Relaxed crystal structures

AcZrO2N (Pnma), relaxed in r2SCAN:
{"group": "Pnma", "cell": {"a": 5.815, "b": 8.676, "c": 5.818}, "sites": [["Ac", "4c", 0.0163, 0.25, 0.4936], ["Zr", "4a", 0, 0, 0], ["O", "8d", 0.186, 0.5174, 0.3139], ["N", "4c", 0.4894, 0.25, 0.4587]]}

AcZrO2N (Pnma), relaxed in PBEsol:
{"group": "Pnma", "cell": {"a": 5.767, "b": 8.63, "c": 5.774}, "sites": [["Ac", "4c", 0.0173, 0.25, 0.4934], ["Zr", "4a", 0, 0, 0], ["O", "8d", 0.1836, 0.5178, 0.3163], ["N", "4c", 0.4892, 0.25, 0.457]]}

CdZrO3 (Pna21), relaxed in r2SCAN:
{"group": "Pna2_1", "cell": {"a": 5.689, "b": 5.53, "c": 8.034}, "sites": [["Cd", "4a", 0.0441, 0.5092, 0.25], ["Zr", "4a", 0.0051, 0.0002, -0.0049], ["O", "4a", 0.1772, 0.319, 0.5477], ["O", "4a", 0.2063, 0.305, 0.9277], ["O", "4a", 0.4475, 0.3881, 0.2412]]}

HgZrO3 (Pnma), relaxed in r2SCAN:
{"group": "Pnma", "cell": {"a": 5.715, "b": 8.128, "c": 5.63}, "sites": [["Hg", "4c", 0.0291, 0.25, 0.504], ["Zr", "4a", 0, 0, 0], ["O", "8d", 0.1942, 0.5536, 0.3081], ["O", "4c", 0.4569, 0.25, 0.3997]]}

AcZrO2N (Pna21), relaxed in r2SCAN:
{"group": "Pna2_1", "cell": {"a": 5.966, "b": 6.002, "c": 8.27}, "sites": [["Ac", "4a", 0.0164, 0.5124, 0.25], ["Zr", "4a", 0.0005, -0.0167, -0.0021], ["N", "4a", 0.2343, 0.2655, 0.5429], ["O", "4a", 0.2338, 0.2646, 0.9429], ["O", "4a", 0.487, 0.4109, 0.2429]]}

AcZrO2N (Pc), relaxed in r2SCAN:
{"group": "Pn", "cell": {"a": 5.911, "b": 5.93, "c": 8.453, "beta": 89.87}, "sites": [["Ac", "2a", 0.505, 0.7674, 0.25], ["Ac", "2a", 0.4995, 0.7168, 0.7465], ["Zr", "2a", 0.9968, 0.76, 0.9896], ["Zr", "2a", 0.0119, 0.7578, 0.5062], ["N", "2a", 0.4357, 0.2451, 0.2452], ["N", "2a", 0.3035, 0.9554, 0.5298], ["O", "2a", 0.5842, 0.2831, 0.7441], ["O", "2a", 0.7217, 0.5414, 0.4539], ["O", "2a", 0.3011, 0.957, 0.9576], ["O", "2a", 0.7202, 0.5403, 0.035]]}
